Relaxed structures from a DFT study of Na on In's site in In2O3 (Ia-3)

They can include metastable forms and reference structures, such as a clean host or a free molecule. Learned potentials proposed many of the starting structures, and made any amorphous part.

A periodic cell (In63NaO96), relaxed in HSE06:
160
Lattice="-10.1395 0 10.1395 -10.1395 0 -10.1395 0 -10.1395 -10.1395" pbc="T T T"
In -10.443 -10.038 -17.7
O -8.902 -9.011 -16.748
O -11.69 -8.925 -16.272
In -10.135 -7.58 -15.54
In -7.605 -9.787 -15.209
O -13.651 -8.95 -14.101
O -9.034 -8.565 -14.009
O -11.265 -6.648 -14.01
O -6.308 -9.011 -13.669
In -4.768 -10.038 -12.718
In -12.677 -7.632 -12.674
In -7.606 -7.595 -12.667
In -10.462 -5.126 -12.703
O -11.329 -9.066 -11.712
O -8.943 -6.204 -11.699
O -4.061 -8.563 -11.436
O -11.209 -3.629 -11.364
O -8.56 -8.966 -11.265
O -14.094 -8.593 -11.33
O -6.191 -6.627 -11.324
O -11.709 -6.32 -11.251
In -10.134 -7.634 -10.481
In -12.675 -9.814 -10.139
Na -2.535 -9.581 -10.139
In -7.592 -5.426 -10.133
In -12.675 -4.784 -10.139
In -10.14 -2.61 -9.872
In -15.216 -7.634 -9.797
In -5.046 -7.628 -9.795
O -12.185 -1.542 -9.592
O -16.79 -8.966 -9.013
O -6.668 -8.95 -9.024
O -13.641 -6.32 -9.028
O -3.498 -6.221 -9.027
O -8.575 -3.885 -9.027
O -11.256 -8.593 -8.948
O -9.032 -6.64 -8.95
O -14.141 -3.63 -8.914
O -1.009 -8.562 -8.842
O -14.021 -9.067 -8.567
O -16.407 -6.204 -8.579
O -6.267 -6.184 -8.568
O -11.338 -3.949 -8.582
O -9.113 -1.144 -8.62
O -3.962 -8.895 -8.449
In -5.41 -10.107 -7.597
In -17.743 -7.595 -7.612
In -12.673 -7.632 -7.604
In -7.606 -7.602 -7.606
In -2.53 -7.602 -7.619
In -14.888 -5.126 -7.576
In -9.803 -5.081 -7.611
In -4.733 -5.064 -7.603
In -12.743 -2.588 -7.636
In -7.634 -2.539 -7.605
O -11.34 -6.19 -6.654
O -14.017 -1.141 -6.66
O -8.952 -9.019 -6.643
O -1.195 -6.172 -6.627
O -16.412 -3.966 -6.628
O -6.274 -3.942 -6.624
O -11.273 -1.544 -6.43
O -16.316 -8.565 -6.269
O -14.084 -6.648 -6.268
O -9.043 -3.493 -6.273
O -11.699 -8.95 -6.177
O -6.213 -8.557 -6.242
O -3.956 -6.604 -6.247
O -18.713 -6.26 -6.186
O -8.578 -6.249 -6.19
O -13.655 -3.89 -6.171
O -3.514 -3.851 -6.163
O -6.655 -1.198 -6.186
In -10.139 -7.597 -5.411
In -15.218 -2.54 -5.414
In -5.065 -2.524 -5.377
In -7.605 -9.787 -5.069
In -12.665 -5.415 -5.068
In -2.545 -5.415 -5.071
In -17.745 -4.724 -5.069
In -7.605 -4.725 -5.069
In -12.693 -0.338 -5.107
In -10.145 -2.524 -4.762
In -15.215 -7.58 -4.738
In -5.071 -7.597 -4.728
O -13.66 -8.926 -4.006
O -16.777 -6.26 -3.953
O -11.696 -3.851 -3.976
O -1.555 -3.89 -3.968
O -8.555 -1.198 -3.952
O -8.997 -8.557 -3.897
O -11.255 -6.604 -3.892
O -6.632 -6.249 -3.949
O -16.321 -3.502 -3.87
O -6.167 -3.493 -3.865
O -14.089 -1.561 -3.892
O -3.937 -1.544 -3.709
O -11.318 -1.111 -3.582
O -6.258 -9.019 -3.496
O -14.015 -6.173 -3.512
O -3.87 -6.19 -3.485
O -19.078 -3.966 -3.51
O -8.937 -3.942 -3.514
In -12.672 -2.528 -2.554
In -9.8 -10.107 -2.542
In -12.68 -7.602 -2.519
In -7.604 -7.602 -2.533
In -15.549 -5.071 -2.524
In -10.477 -5.064 -2.536
In -5.407 -5.081 -2.528
In -2.468 -2.588 -2.503
In -17.742 -2.534 -2.544
In -7.576 -2.539 -2.534
In -14.87 -0.003 -2.541
In -9.784 -0.007 -2.55
O -11.247 -8.895 -1.689
O -8.943 -6.184 -1.571
O -14.015 -3.939 -1.567
O -3.872 -3.949 -1.557
O -16.403 -1.119 -1.562
O -6.097 -1.144 -1.519
O -6.178 -6.64 -1.189
O -11.241 -3.464 -1.209
O -19.17 -1.578 -1.214
O -8.961 -1.567 -1.197
O -8.542 -8.95 -1.114
O -11.712 -6.221 -1.111
O -16.782 -3.873 -1.112
O -6.635 -3.884 -1.112
O -13.641 -1.2 -1.128
O -3.025 -1.543 -0.547
In -10.164 -7.627 -0.344
In -5.07 -2.61 -0.267
In -15.221 -2.531 -0.343
In -7.618 -5.426 -0.006
In -12.675 -4.698 0
In -17.771 -0.351 -0.009
In -7.578 -0.351 0.01
In -10.128 -2.531 0.344
O -8.568 -3.873 1.113
O -11.709 -1.2 1.129
O -9.019 -6.627 1.185
O -14.108 -3.464 1.21
O -16.389 -1.567 1.198
O -6.18 -1.578 1.214
O -11.335 -3.939 1.567
O -8.947 -1.119 1.563
In -9.801 -5.071 2.525
In -7.608 -2.534 2.545
In -10.479 -0.003 2.541
In -12.677 -2.528 2.555
In -15.565 -0.007 2.551
O -14.031 -1.111 3.583
O -9.029 -3.502 3.871
O -11.261 -1.561 3.893
O -6.63 -1.188 3.958
In -12.656 -0.338 5.108
In -10.132 -2.54 5.415
O -8.58 -1.188 6.183
O -11.333 -1.141 6.661

A periodic cell (In63NaO96, charge -2), relaxed in HSE06:
160
Lattice="-10.1395 0 10.1395 -10.1395 0 -10.1395 0 -10.1395 -10.1395" pbc="T T T"
In -10.499 -10.111 -17.73
O -8.893 -9.021 -16.79
O -11.581 -9.026 -16.219
In -10.168 -7.59 -15.568
In -7.608 -9.782 -15.22
O -13.658 -8.945 -14.084
O -9.015 -8.56 -14.018
O -11.259 -6.651 -13.962
O -6.262 -9.026 -13.648
In -14.868 -10.135 -12.681
In -9.797 -10.13 -12.69
In -4.713 -10.128 -12.672
In -12.682 -7.604 -12.67
In -7.605 -7.605 -12.674
In -10.498 -5.081 -12.676
O -11.339 -9.031 -11.701
O -8.948 -6.183 -11.7
O -3.952 -8.558 -11.386
O -8.587 -8.949 -11.264
O -14.101 -8.576 -11.324
O -6.196 -6.649 -11.33
O -11.254 -3.508 -11.331
O -11.711 -6.269 -11.226
In -10.145 -7.604 -10.485
In -12.678 -9.794 -10.141
In -2.522 -9.781 -10.111
In -7.603 -5.427 -10.128
In -12.675 -4.724 -10.134
In -15.212 -7.601 -9.794
In -5.042 -7.619 -9.78
In -10.152 -2.532 -9.781
O -3.63 -6.183 -9.129
O -16.772 -8.94 -9.031
O -6.694 -8.945 -9.025
O -1.011 -8.699 -9.026
O -13.645 -6.265 -9.02
O -8.579 -3.878 -9.026
O -11.722 -1.247 -9.021
O -11.259 -8.575 -8.944
O -9.054 -6.64 -8.939
O -14.102 -3.507 -8.94
O -3.957 -9.13 -8.699
O -14.015 -9.02 -8.574
O -16.395 -6.179 -8.575
O -6.317 -6.188 -8.558
O -11.34 -3.983 -8.569
O -8.95 -1.125 -8.56
In -15.556 -10.134 -7.604
In -5.403 -10.138 -7.625
In -17.741 -7.598 -7.604
In -12.675 -7.605 -7.604
In -7.61 -7.611 -7.605
Na -2.536 -7.605 -7.604
In -14.865 -5.068 -7.601
In -9.794 -5.075 -7.605
In -4.712 -5.098 -7.619
In -12.674 -2.539 -7.598
In -7.605 -2.535 -7.604
O -8.955 -9.03 -6.633
O -11.336 -6.189 -6.635
O -16.395 -3.95 -6.633
O -6.261 -3.945 -6.649
O -14.016 -1.125 -6.621
O -1.114 -6.079 -6.51
O -16.296 -8.569 -6.269
O -6.196 -8.587 -6.263
O -14.091 -6.635 -6.265
O -9.015 -3.516 -6.26
O -11.254 -1.623 -6.264
O -11.705 -8.944 -6.189
O -4.061 -6.51 -6.183
O -18.656 -6.264 -6.184
O -8.578 -6.269 -6.178
O -13.646 -3.884 -6.179
O -3.489 -3.823 -6.187
O -6.632 -1.192 -6.183
In -10.139 -7.608 -5.414
In -15.205 -2.528 -5.411
In -5.059 -2.537 -5.427
In -7.598 -9.798 -5.074
In -12.672 -5.415 -5.068
In -2.55 -5.429 -5.097
In -17.738 -4.725 -5.068
In -7.589 -4.726 -5.079
In -12.654 -0.332 -5.071
In -15.205 -7.605 -4.724
In -5.069 -7.583 -4.737
In -10.139 -2.542 -4.725
O -13.639 -8.94 -3.983
O -8.57 -1.192 -3.96
O -9.02 -8.575 -3.884
O -11.25 -6.633 -3.884
O -16.763 -6.26 -3.945
O -6.653 -6.255 -3.937
O -11.704 -3.884 -3.95
O -1.58 -3.879 -3.944
O -16.325 -3.501 -3.872
O -6.18 -3.499 -3.878
O -14.089 -1.565 -3.873
O -3.957 -1.561 -3.877
O -6.267 -9.018 -3.505
O -14.011 -6.178 -3.507
O -19.088 -3.96 -3.498
O -8.943 -3.955 -3.501
O -11.326 -1.132 -3.487
O -3.876 -6.184 -3.446
In -12.668 -7.605 -2.539
In -7.605 -7.605 -2.535
In -15.553 -5.079 -2.518
In -10.482 -5.074 -2.527
In -5.415 -5.068 -2.527
In -17.749 -2.539 -2.53
In -12.675 -2.535 -2.535
In -7.601 -2.53 -2.539
In -2.536 -2.535 -2.535
O -11.334 -9.025 -1.623
O -8.944 -6.191 -1.564
O -14.024 -3.937 -1.582
O -3.88 -3.945 -1.553
O -16.407 -1.115 -1.568
O -6.262 -1.11 -1.571
O -6.19 -6.634 -1.185
O -11.261 -3.505 -1.196
O -19.17 -1.571 -1.191
O -9.025 -1.568 -1.197
O -8.557 -8.954 -1.132
O -11.692 -6.264 -1.125
O -16.781 -3.878 -1.11
O -6.639 -3.872 -1.115
O -13.646 -1.186 -1.12
O -3.491 -1.191 -1.125
In -10.142 -7.626 -0.332
In -15.212 -2.528 -0.344
In -5.061 -2.519 -0.343
In -7.613 -5.412 0.005
In -12.696 -4.738 0.002
In -17.761 -0.344 0.01
In -7.612 -0.344 -0.001
In -10.145 -2.542 0.342
O -8.576 -3.873 1.122
O -11.704 -1.185 1.11
O -9.015 -6.622 1.194
O -14.096 -3.446 1.195
O -16.335 -1.553 1.19
O -6.203 -1.583 1.186
O -11.334 -3.945 1.552
O -8.955 -1.12 1.564
In -12.676 -2.531 2.528
In -7.605 -2.535 2.535
In -10.485 -0.001 2.532
In -9.808 -5.071 2.556
O -14.01 -1.087 3.5
O -9.008 -3.487 3.884
O -11.249 -1.562 3.871
O -6.635 -1.196 3.949
In -12.675 -0.346 5.065
In -10.15 -2.551 5.414
O -8.572 -1.197 6.185
O -11.331 -1.125 6.623
In -9.796 -0.002 7.598

A periodic cell (In63NaO96), relaxed in DD-r2SCAN (23.2% exact exchange):
160
Lattice="-10.079 0 10.079 -10.079 0 -10.079 0 -10.079 -10.079" pbc="T T T"
In -10.385 -9.978 -17.598
O -8.85 -8.959 -16.651
O -11.622 -8.867 -16.175
In -10.074 -7.533 -15.448
In -7.56 -9.725 -15.118
O -13.57 -8.89 -14.02
O -8.981 -8.51 -13.923
O -11.196 -6.606 -13.926
O -6.27 -8.959 -13.585
In -14.783 -10.078 -12.604
In -4.735 -9.978 -12.638
In -12.602 -7.582 -12.599
In -7.559 -7.548 -12.59
In -10.399 -5.091 -12.626
O -11.264 -9.01 -11.642
O -8.888 -6.161 -11.629
O -4.038 -8.506 -11.366
O -14.012 -8.536 -11.264
O -6.151 -6.584 -11.257
O -11.142 -3.599 -11.297
O -8.509 -8.907 -11.195
O -11.639 -6.278 -11.181
In -10.073 -7.584 -10.418
In -12.599 -9.75 -10.078
Na -2.52 -9.517 -10.078
In -7.547 -5.388 -10.072
In -12.599 -4.749 -10.078
In -10.079 -2.588 -9.812
In -15.126 -7.584 -9.739
In -5.015 -7.577 -9.735
O -12.108 -1.521 -9.531
O -16.69 -8.907 -8.962
O -6.628 -8.889 -8.973
O -13.56 -6.278 -8.976
O -3.477 -6.181 -8.976
O -8.523 -3.855 -8.975
O -11.186 -8.536 -8.892
O -8.981 -6.596 -8.893
O -14.057 -3.599 -8.86
O -1.002 -8.506 -8.791
O -9.055 -1.132 -8.568
O -13.935 -9.01 -8.515
O -16.311 -6.161 -8.528
O -6.231 -6.139 -8.515
O -11.272 -3.92 -8.53
O -3.934 -8.843 -8.399
In -10.415 -10.078 -7.553
In -5.378 -10.045 -7.552
In -12.597 -7.582 -7.558
In -7.56 -7.552 -7.56
In -2.515 -7.551 -7.575
In -17.639 -7.548 -7.567
In -9.745 -5.045 -7.565
In -4.705 -5.029 -7.557
In -12.667 -2.567 -7.589
In -7.588 -2.519 -7.559
In -14.8 -5.091 -7.531
O -8.896 -8.964 -6.603
O -11.275 -6.145 -6.615
O -1.19 -6.129 -6.588
O -16.316 -3.941 -6.59
O -6.237 -3.915 -6.585
O -13.932 -1.128 -6.62
O -11.203 -1.534 -6.391
O -16.217 -8.51 -6.234
O -6.172 -8.503 -6.207
O -14.003 -6.606 -6.231
O -3.935 -6.562 -6.212
O -8.991 -3.468 -6.238
O -11.629 -8.89 -6.137
O -18.6 -6.222 -6.147
O -8.527 -6.21 -6.15
O -13.574 -3.861 -6.132
O -3.492 -3.822 -6.122
O -6.614 -1.189 -6.145
In -10.078 -7.547 -5.377
In -15.128 -2.522 -5.381
In -5.034 -2.504 -5.343
In -12.62 -0.331 -5.076
In -7.56 -9.726 -5.039
In -12.59 -5.379 -5.037
In -2.53 -5.379 -5.041
In -17.639 -4.695 -5.039
In -7.56 -4.692 -5.039
In -15.125 -7.533 -4.708
In -5.042 -7.547 -4.7
In -10.086 -2.504 -4.735
O -13.577 -8.867 -3.982
O -11.628 -3.822 -3.956
O -8.947 -8.503 -3.871
O -11.185 -6.561 -3.866
O -16.677 -6.222 -3.931
O -6.593 -6.21 -3.928
O -1.545 -3.861 -3.946
O -14.01 -1.548 -3.866
O -8.505 -1.189 -3.933
O -16.221 -3.478 -3.845
O -6.129 -3.468 -3.84
O -3.917 -1.534 -3.687
O -11.255 -1.096 -3.56
O -6.224 -8.964 -3.475
O -13.93 -6.129 -3.489
O -3.845 -6.145 -3.463
O -18.962 -3.941 -3.488
O -8.883 -3.915 -3.493
In -9.742 -10.045 -2.526
In -12.605 -7.551 -2.503
In -7.56 -7.552 -2.518
In -15.455 -5.037 -2.508
In -10.415 -5.029 -2.521
In -5.375 -5.045 -2.513
In -2.453 -2.567 -2.488
In -17.636 -2.515 -2.529
In -12.598 -2.508 -2.539
In -7.532 -2.519 -2.519
In -9.728 -0.004 -2.534
O -11.185 -8.843 -1.679
O -8.889 -6.139 -1.563
O -13.93 -3.913 -1.557
O -16.309 -1.105 -1.553
O -3.848 -3.92 -1.548
O -6.065 -1.132 -1.51
O -6.138 -6.596 -1.185
O -11.173 -3.437 -1.205
O -19.058 -1.565 -1.209
O -8.911 -1.554 -1.192
O -8.492 -8.889 -1.105
O -11.642 -6.181 -1.102
O -6.596 -3.855 -1.103
O -16.682 -3.843 -1.102
O -13.56 -1.19 -1.118
O -3.011 -1.521 -0.547
In -10.105 -7.577 -0.343
In -5.041 -2.588 -0.266
In -15.131 -2.51 -0.34
In -7.573 -5.388 -0.006
In -12.599 -4.665 0.001
In -17.667 -0.343 -0.008
In -7.532 -0.343 0.009
In -10.068 -2.51 0.341
O -8.516 -3.843 1.104
O -11.639 -1.19 1.119
O -8.969 -6.584 1.179
O -14.026 -3.437 1.206
O -16.288 -1.554 1.193
O -6.14 -1.565 1.21
O -11.269 -3.913 1.558
O -8.89 -1.105 1.554
In -9.743 -5.037 2.509
In -12.601 -2.508 2.54
In -7.563 -2.515 2.53
In -15.471 -0.004 2.536
O -13.944 -1.096 3.561
O -8.978 -3.478 3.846
O -11.189 -1.548 3.867
O -6.592 -1.18 3.937
In -12.579 -0.331 5.077
In -10.071 -2.522 5.382
O -8.528 -1.18 6.143
O -11.267 -1.128 6.621

A periodic cell (In63NaO96, charge -2), relaxed in DD-r2SCAN (23.2% exact exchange):
160
Lattice="-10.079 0 10.079 -10.079 0 -10.079 0 -10.079 -10.079" pbc="T T T"
In -10.438 -10.051 -17.622
O -8.84 -8.972 -16.691
O -11.515 -8.968 -16.119
In -10.107 -7.544 -15.477
In -7.562 -9.724 -15.13
O -13.578 -8.892 -14
O -8.964 -8.508 -13.934
O -11.187 -6.613 -13.878
O -6.227 -8.975 -13.567
In -14.781 -10.076 -12.604
In -9.739 -10.069 -12.616
In -4.685 -10.067 -12.596
In -12.605 -7.561 -12.595
In -7.56 -7.559 -12.598
In -10.435 -5.051 -12.6
O -11.273 -8.981 -11.632
O -8.893 -6.143 -11.63
O -14.019 -8.525 -11.259
O -3.933 -8.506 -11.318
O -6.156 -6.61 -11.263
O -11.183 -3.488 -11.265
O -8.535 -8.894 -11.194
O -11.641 -6.235 -11.157
In -10.084 -7.56 -10.422
In -12.603 -9.737 -10.079
In -2.505 -9.72 -10.051
In -7.558 -5.395 -10.067
In -12.6 -4.697 -10.074
In -15.12 -7.556 -9.737
In -5.012 -7.575 -9.72
In -10.091 -2.517 -9.723
O -3.604 -6.151 -9.077
O -16.672 -8.886 -8.98
O -6.653 -8.889 -8.972
O -1.001 -8.643 -8.967
O -13.563 -6.23 -8.969
O -8.528 -3.853 -8.974
O -11.653 -1.24 -8.971
O -11.189 -8.523 -8.888
O -9.002 -6.601 -8.883
O -14.021 -3.486 -8.885
O -3.929 -9.078 -8.643
O -13.929 -8.969 -8.522
O -16.299 -6.14 -8.524
O -6.28 -6.147 -8.505
O -11.275 -3.961 -8.517
O -8.896 -1.116 -8.508
In -15.462 -10.075 -7.559
In -5.37 -10.077 -7.576
In -17.635 -7.554 -7.56
In -12.599 -7.559 -7.559
In -7.563 -7.565 -7.557
Na -2.52 -7.559 -7.559
In -4.681 -5.067 -7.574
In -14.777 -5.038 -7.555
In -9.737 -5.044 -7.558
In -12.601 -2.523 -7.553
In -7.56 -2.52 -7.559
O -8.899 -8.979 -6.593
O -11.27 -6.149 -6.595
O -16.3 -3.93 -6.593
O -6.224 -3.924 -6.61
O -13.932 -1.118 -6.58
O -1.112 -6.04 -6.475
O -16.197 -8.517 -6.235
O -6.158 -8.537 -6.226
O -14.009 -6.596 -6.229
O -8.964 -3.495 -6.224
O -11.185 -1.613 -6.229
O -11.636 -8.889 -6.149
O -4.039 -6.475 -6.15
O -18.546 -6.23 -6.145
O -8.526 -6.233 -6.137
O -13.565 -3.859 -6.139
O -3.467 -3.8 -6.146
O -6.592 -1.187 -6.143
In -10.079 -7.563 -5.381
In -15.116 -2.514 -5.377
In -5.028 -2.522 -5.394
In -2.536 -5.398 -5.067
In -7.554 -9.741 -5.042
In -12.596 -5.381 -5.038
In -17.633 -4.698 -5.037
In -7.542 -4.699 -5.049
In -12.581 -0.33 -5.041
In -15.115 -7.559 -4.696
In -5.039 -7.541 -4.709
In -10.078 -2.526 -4.698
O -13.557 -8.883 -3.961
O -8.97 -8.524 -3.857
O -11.18 -6.594 -3.859
O -16.664 -6.225 -3.923
O -6.612 -6.221 -3.917
O -11.634 -3.858 -3.93
O -1.571 -3.855 -3.923
O -6.14 -3.478 -3.852
O -3.936 -1.552 -3.852
O -8.518 -1.187 -3.939
O -16.225 -3.481 -3.845
O -14.009 -1.557 -3.846
O -6.233 -8.969 -3.482
O -13.926 -6.138 -3.486
O -18.972 -3.94 -3.477
O -8.886 -3.934 -3.481
O -11.261 -1.122 -3.467
O -3.85 -6.146 -3.426
In -12.594 -7.558 -2.523
In -7.56 -7.559 -2.519
In -15.46 -5.05 -2.501
In -10.418 -5.043 -2.514
In -5.381 -5.037 -2.513
In -17.644 -2.525 -2.514
In -12.599 -2.52 -2.519
In -7.555 -2.514 -2.524
In -2.52 -2.52 -2.519
O -11.27 -8.973 -1.612
O -8.887 -6.15 -1.556
O -13.937 -3.917 -1.571
O -16.313 -1.106 -1.558
O -6.227 -1.1 -1.561
O -3.855 -3.924 -1.544
O -6.149 -6.594 -1.181
O -11.19 -3.482 -1.192
O -19.059 -1.562 -1.186
O -8.974 -1.558 -1.193
O -8.507 -8.897 -1.122
O -11.621 -6.226 -1.117
O -16.681 -3.853 -1.099
O -6.598 -3.845 -1.105
O -13.565 -1.182 -1.109
O -3.469 -1.184 -1.115
In -10.081 -7.577 -0.33
In -15.121 -2.514 -0.34
In -5.03 -2.502 -0.34
In -7.565 -5.377 0.004
In -12.617 -4.71 0.002
In -17.657 -0.341 0.011
In -7.566 -0.341 -0.001
In -10.083 -2.525 0.339
O -8.523 -3.847 1.111
O -11.634 -1.18 1.101
O -8.962 -6.581 1.187
O -14.013 -3.427 1.191
O -6.163 -1.572 1.182
O -16.235 -1.545 1.186
O -11.266 -3.922 1.542
O -8.898 -1.11 1.555
In -9.749 -5.041 2.538
In -12.598 -2.516 2.515
In -7.56 -2.52 2.52
In -10.421 -0.001 2.517
O -13.923 -1.078 3.478
O -11.178 -1.553 3.846
O -8.957 -3.468 3.858
O -6.597 -1.193 3.93
In -12.599 -0.343 5.036
In -10.09 -2.538 5.381
O -8.522 -1.194 6.146
O -11.265 -1.116 6.585
In -9.739 -0.002 7.554

A periodic cell (In63NaO96), relaxed in r2SCAN:
160
Lattice="-10.1569 0 10.1569 -10.1569 0 -10.1569 0 -10.1569 -10.1569" pbc="T T T"
In -10.468 -10.055 -17.735
O -8.92 -9.026 -16.781
O -11.714 -8.937 -16.302
In -10.152 -7.591 -15.569
In -7.618 -9.799 -15.235
O -13.674 -8.961 -14.127
O -9.05 -8.574 -14.032
O -11.285 -6.659 -14.036
O -6.316 -9.026 -13.689
In -4.769 -10.055 -12.735
In -12.699 -7.642 -12.697
In -7.618 -7.606 -12.688
In -10.481 -5.131 -12.725
O -11.349 -9.078 -11.732
O -8.958 -6.21 -11.72
O -4.067 -8.57 -11.452
O -14.119 -8.601 -11.35
O -11.229 -3.628 -11.383
O -8.573 -8.976 -11.283
O -6.2 -6.635 -11.342
O -11.73 -6.326 -11.27
In -10.151 -7.642 -10.499
In -12.697 -9.826 -10.156
Na -2.54 -9.59 -10.156
In -12.697 -4.788 -10.156
In -7.606 -5.43 -10.15
In -10.158 -2.607 -9.887
In -15.243 -7.642 -9.813
In -5.055 -7.635 -9.811
O -12.194 -1.526 -9.597
O -16.821 -8.976 -9.03
O -6.679 -8.959 -9.041
O -11.274 -8.601 -8.962
O -9.049 -6.648 -8.964
O -13.664 -6.326 -9.043
O -3.504 -6.229 -9.044
O -8.589 -3.885 -9.043
O -1.013 -8.569 -8.861
O -14.164 -3.628 -8.93
O -14.044 -9.078 -8.58
O -16.435 -6.209 -8.593
O -6.278 -6.189 -8.58
O -11.358 -3.951 -8.594
O -9.125 -1.14 -8.632
O -3.962 -8.915 -8.47
In -5.419 -10.121 -7.61
In -17.775 -7.606 -7.625
In -12.695 -7.642 -7.616
In -7.619 -7.61 -7.618
In -2.535 -7.61 -7.633
In -14.913 -5.131 -7.588
In -9.82 -5.085 -7.624
In -4.741 -5.068 -7.615
In -12.763 -2.586 -7.65
In -7.648 -2.538 -7.617
O -8.966 -9.031 -6.655
O -11.361 -6.195 -6.666
O -14.041 -1.138 -6.673
O -1.198 -6.178 -6.64
O -16.441 -3.97 -6.643
O -6.284 -3.943 -6.637
O -11.291 -1.547 -6.435
O -16.344 -8.574 -6.281
O -6.221 -8.567 -6.254
O -14.109 -6.659 -6.277
O -3.964 -6.615 -6.26
O -9.059 -3.495 -6.284
O -11.72 -8.961 -6.186
O -18.743 -6.268 -6.196
O -8.592 -6.257 -6.199
O -13.677 -3.893 -6.181
O -3.519 -3.854 -6.172
O -6.667 -1.196 -6.195
In -10.156 -7.606 -5.42
In -15.244 -2.541 -5.424
In -5.073 -2.523 -5.386
In -7.618 -9.8 -5.078
In -12.687 -5.421 -5.076
In -2.55 -5.421 -5.08
In -17.775 -4.729 -5.078
In -7.618 -4.728 -5.078
In -12.717 -0.335 -5.116
In -10.163 -2.523 -4.77
In -15.242 -7.591 -4.743
In -5.08 -7.606 -4.736
O -13.679 -8.937 -4.011
O -16.808 -6.267 -3.96
O -6.645 -6.257 -3.957
O -11.718 -3.854 -3.984
O -1.559 -3.892 -3.975
O -8.569 -1.196 -3.961
O -9.015 -8.567 -3.902
O -11.273 -6.615 -3.896
O -16.348 -3.503 -3.876
O -6.177 -3.495 -3.871
O -14.116 -1.562 -3.898
O -3.946 -1.547 -3.72
O -11.341 -1.106 -3.585
O -6.271 -9.031 -3.501
O -14.039 -6.178 -3.515
O -3.876 -6.195 -3.49
O -19.11 -3.97 -3.513
O -8.952 -3.943 -3.518
In -12.695 -2.528 -2.558
In -9.802 -0.004 -2.554
In -9.818 -10.121 -2.545
In -12.701 -7.61 -2.523
In -7.618 -7.61 -2.537
In -15.576 -5.076 -2.528
In -10.495 -5.068 -2.54
In -5.417 -5.085 -2.532
In -2.473 -2.586 -2.506
In -17.773 -2.533 -2.548
In -7.588 -2.538 -2.539
In -14.897 0.001 -2.545
O -11.274 -8.915 -1.686
O -8.958 -6.189 -1.576
O -3.878 -3.951 -1.562
O -14.039 -3.942 -1.571
O -16.434 -1.114 -1.566
O -6.111 -1.14 -1.524
O -6.187 -6.648 -1.192
O -11.261 -3.464 -1.212
O -19.205 -1.577 -1.216
O -8.978 -1.567 -1.2
O -8.558 -8.959 -1.115
O -11.733 -6.229 -1.112
O -16.813 -3.874 -1.113
O -6.647 -3.885 -1.113
O -13.664 -1.199 -1.128
O -3.043 -1.525 -0.559
In -10.181 -7.635 -0.345
In -5.078 -2.607 -0.268
In -15.248 -2.53 -0.343
In -7.631 -5.43 -0.006
In -12.697 -4.701 0.001
In -17.803 -0.346 -0.008
In -7.59 -0.346 0.009
In -10.146 -2.53 0.345
O -8.581 -3.874 1.114
O -11.73 -1.198 1.13
O -9.036 -6.635 1.187
O -14.133 -3.464 1.213
O -16.415 -1.567 1.201
O -6.189 -1.577 1.218
O -11.355 -3.942 1.572
O -8.96 -1.114 1.567
In -9.818 -5.076 2.529
In -7.621 -2.533 2.549
In -10.497 0.001 2.546
In -12.699 -2.528 2.559
In -15.592 -0.004 2.555
O -14.053 -1.106 3.586
O -9.045 -3.503 3.877
O -11.278 -1.561 3.899
O -6.643 -1.187 3.965
In -12.677 -0.335 5.117
In -10.149 -2.541 5.425
O -8.594 -1.187 6.193
O -11.352 -1.138 6.675
